Relaxed structures: amorphous Sn80Si10Zn10 oxide

A learned potential made each cell by melting and quenching, and DFT then relaxed it at 0 K.

A cell of the glass, with its volume free (O66Si3Sn28Zn4), relaxed in r2SCAN+rVV10:
101
Lattice="10.864 0 0 0 10.864 0 0 0 10.864" pbc="T T T"
O 2.331 3.863 0.022
O 7.533 4.843 0
O 10.122 9.91 0.069
O 4.142 0.748 0.19
Sn 6.387 1.243 0.334
O 8.412 1.94 0.329
O 5.289 9.101 0.683
O 1.361 6.12 0.897
Zn 5.645 4.412 1.004
Zn 9.263 0.472 1.192
Sn 0.626 4.153 1.204
O 7.452 10.657 1.206
O 0.972 2.131 1.275
O 8.137 8.098 1.264
O 1.581 10.26 1.342
Sn 8.35 6.043 1.433
Sn 3.697 10.063 1.555
O 5.695 2.556 1.713
O 3.884 5.419 1.676
O 6.331 6.142 1.801
O 9.61 4.346 2.068
O 3.269 8.138 2.081
Sn 6.725 9.202 2.274
O 3.13 1.017 2.597
Sn 1.705 6.993 2.677
O 10.07 0.523 2.93
Sn 1.145 0.855 2.857
O 10.845 7.833 2.914
O 5.143 10.439 2.938
O 1.371 4.779 3.023
Sn 4.824 6.529 3.064
O 7.363 1.285 3.317
Si 6.282 2.466 3.283
O 7.028 3.895 3.39
O 8.532 6.186 3.486
O 8.268 9.433 3.713
O 5.915 8.078 3.797
Sn 8.882 4.151 3.987
O 3.067 6.679 4.145
O 1.108 2.362 4.188
Sn 9.346 7.82 4.24
Sn 3.982 0.642 4.398
O 5.087 2.276 4.354
Si 1.167 3.947 4.394
O 1.912 10.582 4.421
Sn 8.734 0.482 4.489
O 5.233 5.394 4.809
O 10.626 4.464 5.037
O 9.122 2.379 5.132
O 2.34 4.287 5.452
O 4.504 10.12 5.695
O 8.263 4.674 5.847
O 7.753 7.646 5.833
O 10.503 7.669 5.777
Sn 6.128 8.939 5.772
O 10.14 10.546 5.769
O 7.413 10.725 5.891
Sn 3.579 6.006 6.008
Sn 1.176 0.322 6.174
Sn 6.736 5.87 6.151
O 2.965 1.384 6.272
O 5.225 7.217 6.606
O 2.396 7.358 6.758
Sn 9.709 3.431 6.859
O 0.505 2.019 7.005
Sn 2.165 3.211 7.244
Sn 10.088 8.971 7.162
O 3.757 4.488 7.417
Zn 4.257 0.298 7.475
O 5.68 1.656 7.456
O 1.11 9.682 7.516
O 0.556 4.404 7.665
O 6.175 9.536 7.675
Sn 7.344 0.436 7.864
O 6.387 4.889 7.86
O 8.62 2.104 8.105
Sn 5.139 3.38 8.443
O 9.015 4.727 8.393
Sn 2.465 8.206 8.512
O 8.837 9.871 8.456
O 10.08 7.576 8.601
O 3.732 9.807 8.732
O 3.266 2.357 8.793
Sn 10.704 5.685 9.164
O 1.792 6.226 9.179
Zn 6.425 5.924 9.53
Sn 5.457 8.998 9.509
O 4.087 7.38 9.628
O 7.066 7.729 9.596
O 6.492 10.839 9.665
O 6.439 2.729 9.815
Sn 8.502 3.356 9.842
O 1.252 0.564 9.879
O 4.814 4.762 10.047
O 1.469 8.711 10.146
Sn 8.921 8.406 10.161
O 10.479 3.982 10.342
Sn 2.512 1.888 10.647
Sn 3.146 5.789 10.653
Si 0.88 10.078 10.701
O 9.668 6.586 10.812

A cell of the glass, with its volume free (O65Si4Sn27Zn3), relaxed in r2SCAN+rVV10:
99
Lattice="10.6926 0 0 0 10.6926 0 0 0 10.6926" pbc="T T T"
O 4.878 6.046 0.035
O 5.428 1.025 0.11
O 1.993 1.594 0.301
Sn 9.313 3.303 0.325
O 10.025 1.438 0.497
O 1.516 7.056 0.477
O 4.152 8.546 0.468
O 0.503 4.102 0.558
O 9.735 8.245 0.929
Si 2.234 0.119 0.977
O 8.465 5.063 1.122
O 7.33 2.644 1.227
Sn 3.358 6.824 1.217
Sn 8.237 7.082 1.189
Si 5.945 1.737 1.455
O 6.42 7.905 1.474
O 2.833 4.587 1.562
O 0.862 10.234 1.772
Zn 4.98 9.653 1.863
O 3.397 0.106 2.063
Sn 0.541 8.086 2.113
O 4.87 2.659 2.246
O 6.224 0.409 2.405
Sn 10.267 1.032 2.547
O 9.669 3.122 2.491
Sn 0.985 4.055 2.608
O 1.428 2.111 2.778
Sn 7.801 3.968 2.788
O 2.375 7.941 2.774
O 6.244 5.133 2.876
O 0.042 5.784 2.897
O 4.261 6.36 2.919
Sn 4.334 4.35 3.111
O 8.779 10.466 3.233
O 8.134 7.307 3.314
Sn 6.089 7.194 3.486
O 4.841 8.8 3.659
Zn 2.926 0.995 3.774
O 10.559 8.142 3.981
O 7.48 2.418 4.053
O 2.407 4.573 4.074
Sn 6.624 0.56 4.372
O 10.313 1.447 4.544
O 8.312 4.807 4.546
Sn 3.116 8.448 4.649
Sn 8.927 9.014 4.682
O 1.943 10.069 4.702
Sn 9.943 6.068 4.754
O 4.745 1.098 4.873
O 4.87 3.926 5
O 6.935 9.327 5.042
O 2.218 1.913 5.534
Sn 8.934 2.629 5.533
Si 2.358 5.492 5.474
O 3.491 6.647 5.459
O 6.187 6.736 5.466
O 10.373 4.122 5.636
O 1.018 6.356 5.631
Zn 6.546 4.815 5.71
Sn 0.769 0.516 5.962
O 7.761 0.959 6.013
O 9.043 7.347 5.994
Sn 3.979 2.469 6.199
O 4.128 9.176 6.338
O 9.846 9.973 6.255
O 2.457 4.365 6.682
O 7.591 3.472 6.834
Sn 5.842 8.213 6.805
O 10.279 1.952 7.074
Sn 0.588 3.823 7.407
O 4.968 3.501 7.566
O 7.633 8.831 7.644
O 1.585 0.009 7.742
Sn 8.425 0.055 7.673
O 7.949 5.671 7.801
O 4.135 1.035 7.884
Sn 8.955 7.303 8.087
O 5.433 6.715 8.221
Sn 3.352 9.797 8.245
Si 7.827 4.153 8.31
O 0.083 5.547 8.273
O 2.822 7.898 8.396
O 7.276 1.265 8.709
O 5.306 9.3 8.696
O 10.529 8.116 8.834
O 1.317 2.687 8.886
Sn 4.696 4.985 8.988
Sn 5.51 1.984 9.053
O 9.145 3.561 9.068
Sn 1.342 6.875 9.116
O 9.678 10.567 9.13
O 6.576 3.99 9.343
O 2.651 5.251 9.347
Sn 0.648 0.781 9.445
O 7.696 7.364 9.927
O 4.21 3.276 10.039
Sn 5.709 7.817 10.04
O 2.142 10.058 10.184
Sn 2.3 3.548 10.48

A cell of the glass, with its volume free (O66Si3Sn28Zn4), relaxed in r2SCAN+rVV10:
101
Lattice="10.7708 0 0 0 10.7708 0 0 0 10.7708" pbc="T T T"
O 3.63 5.748 0.115
O 4.601 10.565 0.062
O 0.355 6.76 0.243
O 3.146 8.499 0.234
O 2.036 0.708 0.346
Zn 4.739 4.232 0.548
O 7.979 5.613 0.455
O 7.156 2.327 0.728
Sn 1.778 5.468 0.725
Sn 8.87 9.451 0.777
Sn 5.418 8.986 1.029
Sn 9.096 1.809 1.17
O 2.653 3.499 1.216
Zn 9.553 5.004 1.436
O 7.333 8.385 1.675
O 10.62 9.096 1.816
O 6.136 4.484 1.922
Zn 1.107 10.655 1.895
O 0.078 1.547 2.046
O 0.521 4.632 2.043
Sn 7.108 6.419 2.119
O 4.91 7.362 2.197
O 8.334 0.186 2.25
O 8.803 3.327 2.494
O 9.141 6.558 2.65
O 2.021 6.893 2.585
Sn 1.364 2.906 2.711
O 5.284 10.104 2.795
O 2.381 1.196 3.121
O 5.945 1.84 3.104
Sn 0.088 7.404 3.117
Si 5.992 3.47 3.229
O 4.436 3.846 3.55
Sn 3.573 7.635 3.677
Sn 6.954 0.161 3.759
O 2.642 9.414 3.798
O 6.607 6.349 3.986
Sn 3.841 0.316 4.057
O 2.065 4.176 4.287
O 0.051 3.057 4.415
Sn 8.777 3.084 4.445
O 6.974 3.849 4.449
O 0.279 6.032 4.619
O 0.008 8.886 4.553
Si 3.532 3.768 4.846
O 7.766 9.35 4.796
O 8.117 1.313 5.204
Si 0.453 4.535 5.159
O 4.891 8.215 5.188
O 5.474 0.19 5.259
O 3.545 2.23 5.422
Sn 6.767 7.52 5.493
O 2.484 7.391 5.614
O 9.516 4.418 5.795
O 3.974 4.913 5.894
Sn 1.538 9.202 5.896
O 8.701 7.4 6.105
Sn 9.41 9.312 6.066
O 3.137 10.466 6.127
O 0.202 10.689 6.502
O 1.146 4.493 6.686
O 5.99 2.837 6.836
O 6.781 5.795 6.751
Sn 4.862 9.555 6.818
Sn 2.51 5.933 7.031
Sn 8.754 5.705 7.106
Sn 7.563 1.467 7.246
O 0.148 8.217 7.165
Sn 4.206 1.819 7.278
O 6.486 8.525 7.288
O 9.51 2.069 7.638
Sn 5.389 4.628 7.64
O 8.562 10.371 7.659
O 5.647 0.426 7.843
O 4.33 6.333 7.864
O 3.654 3.553 8.122
O 8.4 4.219 8.367
O 10.278 5.837 8.389
O 3.709 8.985 8.373
Sn 10.405 0.399 8.533
O 3.075 0.987 8.677
O 2.013 6.874 8.733
Sn 10.474 3.697 8.777
O 0.78 1.991 9.018
O 7.213 2.055 9.105
Zn 7.227 8.706 9.083
Sn 0.156 7.645 9.198
O 0.856 9.65 9.284
O 5.877 4.742 9.573
Sn 3.935 7.257 9.595
O 1.419 4.245 9.809
O 9.074 8.36 9.787
Sn 2.793 10.124 9.869
Sn 2.524 2.471 10.101
Sn 7.55 3.919 10.185
O 5.78 7.779 10.183
Sn 6.008 1.09 10.35
O 9.585 0.378 10.528
O 4.547 2.48 10.492
O 9.524 3.396 10.614
O 7.075 10.116 10.577

A cell of the glass, with its volume free (O67Si4Sn28Zn3), relaxed in r2SCAN+rVV10:
102
Lattice="11.0037 0 0 0 11.0037 0 0 0 11.0037" pbc="T T T"
Zn 7.528 0.415 0.046
Sn 3.762 4.458 0.087
O 10.723 2.179 0.261
O 5.753 4.099 0.712
O 7.791 5.977 0.845
O 4.071 6.317 0.815
O 6.475 9.743 0.754
O 10.839 10.181 0.831
Sn 10.629 8.163 0.91
Sn 7.344 7.957 0.988
O 6.256 1.34 1.15
Sn 1.753 10.475 1.341
O 1.835 8.504 1.446
O 3.619 0.205 1.529
O 8.467 3.336 1.494
O 8.727 0.544 1.631
O 2.404 4.041 1.694
Sn 9.425 5.131 1.792
Sn 3.038 2.149 1.964
Sn 10.006 2.065 2.064
O 0.114 6.389 2.069
Sn 5.5 10.772 2.149
O 9.08 8.459 2.245
O 1.23 1.252 2.278
Sn 6.647 3.036 2.275
O 6.387 7.584 2.702
O 10.788 3.841 2.793
O 4.85 2.286 2.926
Sn 8.854 10.274 3.091
Sn 1.311 5.102 3.213
O 8.607 5.527 3.531
O 4.403 9.602 3.484
O 5.904 4.452 3.642
O 6.882 10.32 3.575
O 10.16 0.868 3.751
O 7.764 2.331 3.881
O 3.229 5.016 3.877
O 1.818 10.279 3.872
Sn 6.846 6.192 4.096
O 2.55 7.725 4.144
O 2.833 2.059 4.151
Si 2.985 9.246 4.326
Sn 1.059 1.07 4.502
Sn 4.343 3.427 4.603
O 9.555 9.533 4.768
O 5.174 7.074 5.037
Sn 5.79 9.049 4.965
O 1.186 5.743 5.182
O 7.504 7.961 5.16
O 0.673 2.841 5.307
Sn 3.322 6.361 5.445
Sn 7.693 3.032 5.706
Si 8.93 8.414 5.809
O 3.697 9.418 5.802
O 7.24 5.04 5.938
O 9.64 6.942 5.936
O 5.643 2.635 6.011
Zn 9.177 0.103 6.14
O 6.259 10.476 6.175
O 0.144 0.343 6.294
O 4.069 4.637 6.288
O 0.596 8.771 6.576
O 9.404 3.827 6.731
Sn 0.543 6.78 6.772
O 8.021 1.389 6.853
O 8.892 9.39 7.09
Sn 0.251 3.072 7.162
O 2.557 7.162 7.176
Sn 8.548 5.652 7.387
Si 0.615 10.165 7.358
O 5.138 8 7.726
O 2.138 10.6 7.74
Sn 4.886 3.476 7.79
O 0.929 4.805 7.833
Sn 3.497 9.072 7.848
Sn 6.401 0.365 7.897
O 3.121 2.573 7.885
O 7.599 7.29 7.939
O 10.197 6.517 8.331
O 4.462 10.877 8.537
O 0.6 1.869 8.655
Si 6.418 8.07 8.688
O 5.985 2.102 8.759
O 7.712 4.55 8.824
O 10.828 10.088 8.769
O 6.866 9.631 8.952
Zn 8.945 9.315 9.058
Sn 2.956 1.115 9.169
O 4.899 4.79 9.325
O 8.726 0.347 9.633
Sn 0.322 5.489 9.69
O 3.21 8.79 9.781
Sn 10.669 0.672 10.053
O 2.259 5.427 10.145
O 6.273 7.3 10.17
Sn 6.694 5.24 10.317
O 0.68 7.398 10.38
O 1.737 0.27 10.476
O 8.966 8.253 10.701
O 3.41 2.448 10.888
O 10.025 4.843 10.903
Sn 2.675 7.361 10.938

A cell of the glass, with its volume free (O66Si3Sn28Zn4), relaxed in r2SCAN+rVV10:
101
Lattice="10.8102 0 0 0 10.8102 0 0 0 10.8102" pbc="T T T"
O 5.986 1.965 0.073
O 8.61 0.376 0.205
Sn 9.563 6.627 0.219
O 2.547 2.01 0.324
Sn 9.984 2.081 0.287
Sn 7.149 3.687 0.288
O 1.84 8.885 0.541
Sn 2.431 10.772 0.469
Si 2.136 7.333 0.629
O 9.924 8.95 0.864
O 4.305 0.081 1.143
O 0.732 6.577 1.105
O 3.857 3.881 1.17
O 7.855 7.468 1.169
Sn 7.925 9.497 1.236
O 8.596 2.915 1.561
O 0.317 3.002 1.743
O 6.345 4.841 1.744
O 3.08 6.964 1.942
O 9.254 5.484 1.962
Sn 2.274 2.857 2.154
O 6.202 9.367 2.333
O 1.7 0.21 2.386
Sn 4.376 5.375 2.382
Zn 0.027 9.875 2.42
Si 5.209 10.72 2.415
O 6.255 1.087 2.738
Sn 7.528 6.197 2.724
O 8.864 10.394 2.853
O 2.344 4.708 3.016
Sn 9.827 3.85 3.148
O 5.581 6.837 3.114
Sn 1.325 6.514 3.28
O 0.69 8.377 3.499
O 4.327 10.12 3.705
O 3.112 2.111 3.806
O 4.702 4.281 4.016
Sn 7.741 0.822 4.077
O 10.612 5.534 4.098
O 8.999 2.362 4.208
Sn 5.927 8.509 4.228
Sn 2.632 0.235 4.337
O 7.929 4.823 4.306
O 7.819 7.521 4.297
O 0.562 3.104 4.48
O 0.675 0.211 4.786
O 2.517 6.372 4.926
Zn 3.003 3.956 4.965
Sn 6.273 3.951 5.136
O 6.966 10.014 5.06
Zn 0.26 9.121 5.197
O 6.406 1.948 5.309
Sn 10.529 1.758 5.709
O 8.954 0.541 5.83
Zn 0.415 4.762 5.821
O 4.939 8.206 5.824
O 6.149 5.832 6.011
Sn 8.066 6.446 6.05
O 2.101 9.17 5.999
O 3.569 0.551 6.243
Sn 3.232 7.476 6.394
O 9.804 8.673 6.499
O 2.041 4.007 6.594
O 5.04 3.661 6.721
O 9.921 6.063 6.66
Sn 8.116 9.836 6.789
Sn 5.116 1.609 6.976
O 10.282 3.311 7.058
O 7.378 8.022 7.209
O 1.051 1.101 7.375
O 7.798 4.803 7.537
O 3.917 5.954 7.727
O 1.664 6.685 7.691
Sn 2.382 10.269 7.737
O 6.227 10.418 7.73
Sn 5.813 5.209 8.021
Sn 10.605 7.438 7.974
O 3.763 8.676 8.038
O 6.511 2.082 8.231
Sn 1.635 2.875 8.183
O 3.618 2.222 8.428
O 8.824 10.704 8.504
Sn 5.751 8.62 8.561
O 0.753 9.2 8.592
Sn 9.37 4.198 8.68
Si 2.65 5.867 8.77
O 6.003 6.824 9.21
O 2.486 4.363 9.329
O 10.584 5.821 9.31
O 9.292 8.015 9.428
Sn 7.167 0.757 9.521
O 3.138 10.765 9.456
O 0.127 3.088 9.587
O 8.444 2.599 9.742
O 5.565 4.278 9.788
Sn 10.108 9.874 9.843
O 2.814 6.763 10.105
Sn 4.211 2.841 10.245
O 6.661 9.672 10.248
O 8.349 5.114 10.275
O 0.408 0.498 10.701

A cell of the glass, with its volume free (O67Si4Sn28Zn3), relaxed in r2SCAN+rVV10:
102
Lattice="10.9386 0 0 0 10.9386 0 0 0 10.9386" pbc="T T T"
O 7.287 4.96 0.034
O 7.799 7.86 0.041
O 0.83 6.898 0.059
O 1.845 9.65 0.057
O 6.203 10.161 0.139
Sn 9.694 7.131 0.222
Sn 6.087 6.766 0.258
Sn 6.635 1.125 0.567
O 1.778 4.334 0.735
O 4.819 5.336 0.848
O 8.167 2.529 0.942
O 9.954 5.152 0.917
O 8.902 10.719 0.97
Sn 1.945 0.751 1.249
O 3.908 0.164 1.323
O 3.515 8.065 1.33
O 0.11 1.971 1.44
Sn 1.477 7.995 1.601
Sn 8.238 4.441 1.694
O 10.371 8.207 1.864
O 8.025 6.398 2.085
O 5.919 7.805 2.1
Si 1.996 4.559 2.292
Si 4.882 4.619 2.299
O 0.607 10.546 2.324
O 6.358 0.988 2.508
O 6.317 3.81 2.488
O 3.466 3.849 2.56
Sn 9.636 9.963 2.71
O 1.801 6.122 2.842
Si 7.325 7.554 2.931
O 7.928 9.042 3.125
Zn 4.488 0.744 3.322
O 2.523 1.018 3.273
Sn 10.577 2.296 3.339
O 0.842 3.915 3.325
Sn 4.128 8.092 3.258
O 8.893 3.473 3.376
O 4.872 5.811 3.404
O 2.148 8.74 3.403
O 9.026 0.878 3.573
Sn 7.242 2.253 3.796
O 4.945 9.799 3.917
O 9.764 6.15 4.113
Sn 1.432 10.529 4.274
O 7.028 7.105 4.453
O 5.414 2.098 4.66
Zn 6.602 9.637 4.674
O 10.433 9.839 4.653
Sn 0.611 5.565 4.754
O 0.361 1.345 4.918
O 4.03 7.339 5.111
O 7.069 4.477 5.25
Sn 5.399 5.773 5.343
Sn 8.457 5.937 5.644
O 7.756 1.67 5.687
O 2.082 4.663 5.675
O 2.52 9.95 5.814
Sn 9.516 0.477 5.867
O 1.007 7.188 5.935
O 7.931 9.841 5.925
O 4.667 4.229 6.379
Sn 6.033 2.649 6.527
O 10.155 5.138 6.494
Sn 2.725 8.06 6.559
O 6.539 6.654 6.75
O 9.145 7.531 6.884
O 9.987 1.854 7.205
Si 8.544 9.022 7.204
O 4.386 9.031 7.316
Zn 3.57 10.844 7.334
O 4.721 1.501 7.515
Sn 2.947 4.573 7.468
O 9.788 10.017 7.546
O 3.679 6.522 7.572
Sn 10.919 6.594 7.708
O 1.6 0.073 8.036
O 2.295 2.671 7.951
O 7.044 3.352 8.073
Sn 5.444 7.587 8.139
O 1.301 8.12 8.231
Sn 0.577 1.809 8.386
O 7.376 8.938 8.378
O 1.319 5.227 8.553
O 4.128 3.98 9.097
Sn 0.658 9.705 9.233
Sn 3.78 1.953 9.341
O 6.074 6.093 9.269
O 9.908 6.069 9.384
O 3.998 10.881 9.382
Sn 6.094 4.12 9.573
O 10.549 3.07 9.768
O 10.845 0.502 9.87
O 7.959 0.83 9.858
O 9.895 8.846 9.955
O 4.942 8.077 10.073
Sn 8.029 9.736 10.194
Sn 0.434 4.841 10.348
O 2.206 1.845 10.566
O 5.441 2.408 10.592
Sn 9.629 1.586 10.92
Sn 4.113 9.663 10.922
